Relaxed structures from a DFT study of N on S's site in free-standing monolayer MoSSe (Janus 2H)

They can include metastable forms and reference structures, such as a clean host or a free molecule. Learned potentials proposed many of the starting structures, and made any amorphous part.

A slab (Mo36NS35Se36, charge -2, net moment 1 μB), relaxed in r2SCAN+rVV10:
108
Lattice="19.4219 0 0 -9.7109 16.8198 0 0 0 19" pbc="T T F"
Se 0.001 1.869 7.756
Se 3.234 1.876 7.979
Se 6.472 1.869 8.02
Se 9.712 1.868 8.033
Se 12.951 1.869 8.019
Se 16.189 1.877 7.978
Se -1.624 4.667 7.977
Se 1.625 4.666 7.978
Se 4.862 4.675 8.014
Se 8.095 4.67 8.035
Se 11.329 4.671 8.034
Se 14.561 4.675 8.013
Se -3.235 7.474 8.019
Se 0.001 7.475 8.008
Se 3.237 7.473 8.02
Se 6.474 7.477 8.035
Se 9.711 7.475 8.039
Se 12.948 7.477 8.033
Se -4.855 10.279 8.034
Se -1.618 10.279 8.03
Se 1.619 10.278 8.03
Se 4.856 10.279 8.034
Se 8.092 10.277 8.034
Se 11.332 10.277 8.034
Se -6.474 13.084 8.02
Se -3.236 13.082 8.03
Se 0.001 13.082 8.032
Se 3.238 13.082 8.03
Se 6.476 13.084 8.019
Se 9.712 13.074 8.013
Se -8.1 15.883 7.978
Se -4.856 15.886 8.01
Se -1.619 15.886 8.031
Se 1.62 15.886 8.03
Se 4.858 15.886 8.01
Se 8.103 15.884 7.979
Mo 0.002 0.124 9.612
Mo -1.511 2.743 9.61
Mo 1.514 2.743 9.609
Mo 3.219 0.01 9.674
Mo 6.463 0.004 9.708
Mo 9.712 0 9.72
Mo 12.959 0.004 9.709
Mo 16.206 0.011 9.672
Mo 4.843 2.808 9.694
Mo 8.086 2.798 9.719
Mo 11.338 2.799 9.717
Mo 14.579 2.808 9.693
Mo 0 5.586 9.674
Mo 3.235 5.592 9.693
Mo 6.47 5.604 9.715
Mo 9.712 5.605 9.725
Mo 12.953 5.605 9.716
Mo 16.188 5.593 9.69
Mo -4.848 8.404 9.719
Mo -1.615 8.399 9.708
Mo 1.616 8.399 9.707
Mo 4.848 8.406 9.719
Mo 8.092 8.411 9.725
Mo 11.332 8.411 9.723
Mo -6.475 11.222 9.719
Mo -3.236 11.214 9.718
Mo 0.001 11.212 9.719
Mo 3.238 11.214 9.719
Mo 6.475 11.222 9.717
Mo 9.712 11.217 9.717
Mo -4.863 14.024 9.71
Mo -1.619 14.017 9.719
Mo 1.621 14.017 9.717
Mo 4.865 14.023 9.709
Mo 8.104 14.024 9.693
Mo 11.319 14.024 9.691
N 0 1.87 10.59
S 3.156 1.882 11.182
S 6.448 1.868 11.229
S 9.713 1.869 11.238
S 12.974 1.87 11.229
S 16.266 1.881 11.182
S -1.59 4.597 11.181
S 1.59 4.596 11.182
S 4.839 4.663 11.223
S 8.085 4.667 11.239
S 11.337 4.666 11.239
S 14.586 4.663 11.222
S 0.001 7.442 11.216
S -3.223 7.451 11.228
S 3.223 7.452 11.229
S 6.467 7.471 11.239
S 9.713 7.476 11.244
S 12.954 7.472 11.239
S -4.853 10.28 11.237
S -1.618 10.269 11.234
S 1.618 10.267 11.234
S 4.857 10.28 11.238
S 8.091 10.287 11.239
S 11.331 10.285 11.24
S -6.488 13.105 11.229
S -3.244 13.087 11.235
S 0.002 13.083 11.238
S 3.245 13.089 11.234
S 6.489 13.103 11.229
S 9.713 13.102 11.222
S -8.143 15.946 11.182
S -4.884 15.903 11.217
S -1.629 15.89 11.234
S 1.63 15.888 11.234
S 4.888 15.904 11.215
S 8.144 15.948 11.182

A slab (Mo36NS35Se36, charge +1), relaxed in rev-vdW-DF2:
108
Lattice="19.416 0 0 -9.708 16.8147 0 0 0 19" pbc="T T F"
Se 0.001 1.867 7.765
Se 3.246 1.866 7.973
Se 6.478 1.868 7.987
Se 9.707 1.872 7.986
Se 12.937 1.868 7.983
Se 16.17 1.866 7.968
Se -1.62 4.68 7.969
Se 1.622 4.679 7.972
Se 4.855 4.671 7.99
Se 8.09 4.674 7.991
Se 11.324 4.674 7.99
Se 14.56 4.672 7.986
Se -3.239 7.479 7.984
Se 0 7.487 7.97
Se 3.239 7.478 7.987
Se 6.474 7.472 7.992
Se 9.707 7.473 7.993
Se 12.941 7.473 7.99
Se -4.857 10.274 7.986
Se -1.619 10.28 7.979
Se 1.62 10.279 7.98
Se 4.857 10.273 7.987
Se 8.092 10.274 7.992
Se 11.323 10.274 7.991
Se -6.468 13.073 7.986
Se -3.234 13.075 7.98
Se 0 13.078 7.978
Se 3.233 13.074 7.98
Se 6.468 13.072 7.985
Se 9.708 13.076 7.989
Se -8.083 15.873 7.972
Se -4.842 15.874 7.972
Se -1.614 15.88 7.98
Se 1.613 15.88 7.979
Se 4.842 15.873 7.969
Se 8.084 15.872 7.97
Mo 0 0.089 9.634
Mo -1.541 2.758 9.632
Mo 1.54 2.757 9.636
Mo 9.708 0.001 9.69
Mo 4.849 2.797 9.691
Mo 8.09 2.804 9.696
Mo 11.326 2.804 9.694
Mo 14.567 2.798 9.686
Mo -3.229 5.603 9.686
Mo 0 5.612 9.674
Mo 3.229 5.603 9.69
Mo 6.469 5.603 9.7
Mo 9.708 5.605 9.7
Mo 12.947 5.603 9.697
Mo -4.855 8.407 9.694
Mo -1.616 8.41 9.686
Mo 1.616 8.41 9.688
Mo 4.855 8.406 9.697
Mo 8.09 8.407 9.701
Mo 11.326 8.407 9.7
Mo -6.473 11.209 9.696
Mo -3.237 11.209 9.69
Mo 0 11.211 9.687
Mo 3.237 11.209 9.691
Mo 6.473 11.209 9.696
Mo 9.708 11.213 9.699
Mo -8.088 14.019 9.69
Mo -4.851 14.013 9.688
Mo -1.617 14.012 9.687
Mo 1.617 14.012 9.687
Mo 4.851 14.013 9.686
Mo 8.087 14.019 9.689
Mo -6.466 16.81 9.676
Mo -3.235 16.812 9.688
Mo 3.235 16.812 9.685
Mo 6.465 16.811 9.672
N -0.002 1.868 10.516
S 3.193 1.865 11.187
S 6.469 1.862 11.222
S 9.709 1.867 11.228
S 12.948 1.863 11.219
S 16.222 1.865 11.184
S -1.594 4.635 11.184
S 1.593 4.636 11.186
S 4.844 4.665 11.227
S 8.089 4.669 11.234
S 11.328 4.669 11.232
S 14.571 4.665 11.223
S -3.229 7.472 11.22
S -0.001 7.474 11.218
S 3.228 7.473 11.222
S 6.47 7.472 11.234
S 9.708 7.473 11.235
S 12.946 7.472 11.232
S -4.853 10.276 11.228
S -1.617 10.277 11.222
S 1.616 10.277 11.223
S 4.853 10.276 11.229
S 8.09 10.278 11.234
S 11.326 10.278 11.233
S -6.469 13.084 11.222
S -3.233 13.078 11.223
S 0 13.078 11.222
S 3.234 13.079 11.222
S 6.468 13.085 11.221
S 9.707 13.09 11.225
S -8.109 15.919 11.187
S -4.852 15.879 11.219
S -1.616 15.878 11.223
S 1.618 15.879 11.222
S 4.853 15.881 11.216
S 8.107 15.92 11.184

A slab (Mo36NS35Se36, net moment 1 μB), relaxed in rev-vdW-DF2:
108
Lattice="19.416 0 0 -9.708 16.8147 0 0 0 19" pbc="T T F"
Se 0.001 1.868 7.757
Se 3.241 1.87 7.961
Se 6.475 1.868 7.991
Se 9.708 1.87 7.998
Se 12.942 1.868 7.99
Se 16.175 1.87 7.959
Se -1.622 4.674 7.959
Se 1.623 4.674 7.961
Se 4.857 4.673 7.988
Se 8.091 4.672 8.001
Se 11.325 4.672 8
Se 14.559 4.673 7.987
Se -3.237 7.475 7.99
Se 0 7.481 7.977
Se 3.237 7.475 7.991
Se 6.473 7.474 8.001
Se 9.708 7.473 8.004
Se 12.943 7.474 8
Se -4.855 10.275 7.998
Se -1.619 10.278 7.993
Se 1.619 10.278 7.993
Se 4.856 10.275 7.998
Se 8.091 10.274 8
Se 11.326 10.274 8
Se -6.47 13.076 7.991
Se -3.235 13.076 7.994
Se 0 13.078 7.994
Se 3.235 13.076 7.993
Se 6.471 13.076 7.99
Se 9.708 13.074 7.988
Se -8.089 15.876 7.961
Se -4.847 15.877 7.978
Se -1.616 15.88 7.994
Se 1.616 15.88 7.993
Se 4.847 15.876 7.976
Se 8.09 15.875 7.96
Mo 0 0.098 9.618
Mo -1.534 2.754 9.617
Mo 1.533 2.754 9.619
Mo 3.231 0.003 9.67
Mo 6.468 0 9.695
Mo 9.708 0.001 9.702
Mo 12.949 0 9.694
Mo 16.185 0.003 9.668
Mo 4.844 2.802 9.687
Mo 8.087 2.802 9.704
Mo 11.33 2.801 9.703
Mo 14.573 2.802 9.685
Mo -3.23 5.596 9.685
Mo 0 5.599 9.669
Mo 3.231 5.597 9.686
Mo 6.468 5.603 9.704
Mo 9.708 5.604 9.709
Mo 12.948 5.603 9.703
Mo -4.851 8.405 9.704
Mo -1.615 8.404 9.695
Mo 1.616 8.404 9.695
Mo 4.852 8.405 9.704
Mo 8.089 8.408 9.709
Mo 11.327 8.408 9.709
Mo -6.473 11.213 9.704
Mo -3.236 11.21 9.702
Mo 0 11.209 9.7
Mo 3.237 11.21 9.702
Mo 6.473 11.213 9.704
Mo 9.708 11.214 9.704
Mo -8.094 14.021 9.686
Mo -4.856 14.016 9.695
Mo -1.618 14.013 9.701
Mo 1.619 14.013 9.7
Mo 4.856 14.016 9.694
Mo 8.095 14.021 9.686
N -0.001 1.869 10.552
S 3.176 1.871 11.188
S 6.456 1.866 11.229
S 9.709 1.868 11.237
S 12.961 1.866 11.228
S 16.24 1.871 11.186
S -1.59 4.617 11.187
S 1.59 4.618 11.187
S 4.84 4.663 11.227
S 8.086 4.668 11.24
S 11.331 4.668 11.24
S 14.577 4.662 11.226
S -3.226 7.46 11.228
S 0 7.456 11.22
S 3.226 7.461 11.228
S 6.468 7.471 11.24
S 9.708 7.473 11.243
S 12.949 7.47 11.239
S -4.853 10.276 11.237
S -1.617 10.271 11.232
S 1.617 10.271 11.232
S 4.854 10.276 11.237
S 8.09 10.281 11.24
S 11.326 10.281 11.24
S -6.478 13.093 11.228
S -3.239 13.081 11.233
S 0 13.078 11.234
S 3.24 13.082 11.232
S 6.478 13.093 11.228
S 9.708 13.095 11.227
S -8.122 15.931 11.188
S -4.868 15.889 11.221
S -1.622 15.882 11.233
S 1.623 15.882 11.232
S 4.869 15.889 11.22
S 8.122 15.931 11.187

A slab (Mo36NS35Se36, charge -1), relaxed in rev-vdW-DF2:
108
Lattice="19.416 0 0 -9.708 16.8147 0 0 0 19" pbc="T T F"
Se -0.001 1.868 7.745
Se 3.233 1.876 7.961
Se 6.471 1.867 8
Se 9.709 1.867 8.014
Se 12.946 1.867 8.001
Se 16.182 1.875 7.96
Se -1.623 4.665 7.96
Se 1.624 4.665 7.96
Se 4.861 4.674 7.993
Se 8.092 4.669 8.013
Se 11.325 4.669 8.014
Se 14.556 4.674 7.994
Se -3.234 7.472 8
Se 0 7.473 7.989
Se 3.235 7.472 8
Se 6.472 7.475 8.013
Se 9.708 7.473 8.019
Se 12.945 7.475 8.014
Se -4.853 10.276 8.013
Se -1.618 10.276 8.01
Se 1.618 10.276 8.01
Se 4.854 10.276 8.014
Se 8.088 10.275 8.014
Se 11.328 10.275 8.014
Se -6.472 13.08 8
Se -3.235 13.078 8.01
Se 0 13.078 8.013
Se 3.236 13.078 8.011
Se 6.473 13.08 8.001
Se 9.708 13.071 7.994
Se -8.098 15.879 7.961
Se -4.854 15.881 7.99
Se -1.617 15.88 8.01
Se 1.618 15.88 8.011
Se 4.854 15.88 7.991
Se 8.098 15.879 7.962
Mo 0 0.117 9.614
Mo -1.518 2.744 9.613
Mo 1.516 2.744 9.614
Mo 3.22 0.009 9.673
Mo 6.463 0.001 9.707
Mo 9.708 -0.001 9.718
Mo 12.953 0.001 9.708
Mo 16.196 0.009 9.674
Mo 4.843 2.808 9.691
Mo 8.084 2.798 9.716
Mo 11.333 2.799 9.717
Mo 14.574 2.807 9.692
Mo 0.001 5.587 9.672
Mo 3.235 5.592 9.691
Mo 6.469 5.603 9.713
Mo 9.708 5.602 9.722
Mo 12.948 5.603 9.714
Mo 16.182 5.592 9.691
Mo -4.847 8.404 9.716
Mo -1.614 8.399 9.707
Mo 1.615 8.399 9.707
Mo 4.848 8.404 9.716
Mo 8.088 8.408 9.722
Mo 11.329 8.408 9.722
Mo -6.472 11.217 9.716
Mo -3.235 11.21 9.717
Mo 0 11.208 9.717
Mo 3.236 11.21 9.718
Mo 6.472 11.217 9.717
Mo 9.708 11.213 9.714
Mo -4.86 14.02 9.707
Mo -1.619 14.013 9.717
Mo 1.62 14.013 9.718
Mo 4.86 14.019 9.708
Mo 8.101 14.02 9.692
Mo 11.316 14.019 9.692
N -0.001 1.869 10.597
S 3.16 1.881 11.194
S 6.447 1.869 11.24
S 9.708 1.867 11.25
S 12.969 1.869 11.241
S 16.256 1.88 11.195
S -1.59 4.599 11.194
S 1.591 4.599 11.194
S 4.839 4.662 11.234
S 14.579 4.661 11.234
S 0 7.441 11.228
S -3.224 7.451 11.24
S 3.224 7.451 11.24
S -4.853 10.276 11.249
S -1.617 10.266 11.246
S 1.617 10.266 11.247
S 4.853 10.276 11.25
S -6.485 13.099 11.24
S -3.243 13.084 11.246
S 3.244 13.084 11.247
S 6.485 13.099 11.241
S 9.708 13.096 11.235
S -8.138 15.94 11.195
S -4.882 15.897 11.229
S -1.627 15.884 11.246
S 1.627 15.884 11.247
S 4.882 15.897 11.23
S 8.139 15.941 11.196
S 8.084 4.666 11.251
S 11.333 4.666 11.251
S 6.465 7.47 11.251
S 9.708 7.473 11.255
S 12.951 7.47 11.251
S 8.09 10.283 11.251
S 11.327 10.283 11.251
S 0 13.078 11.25
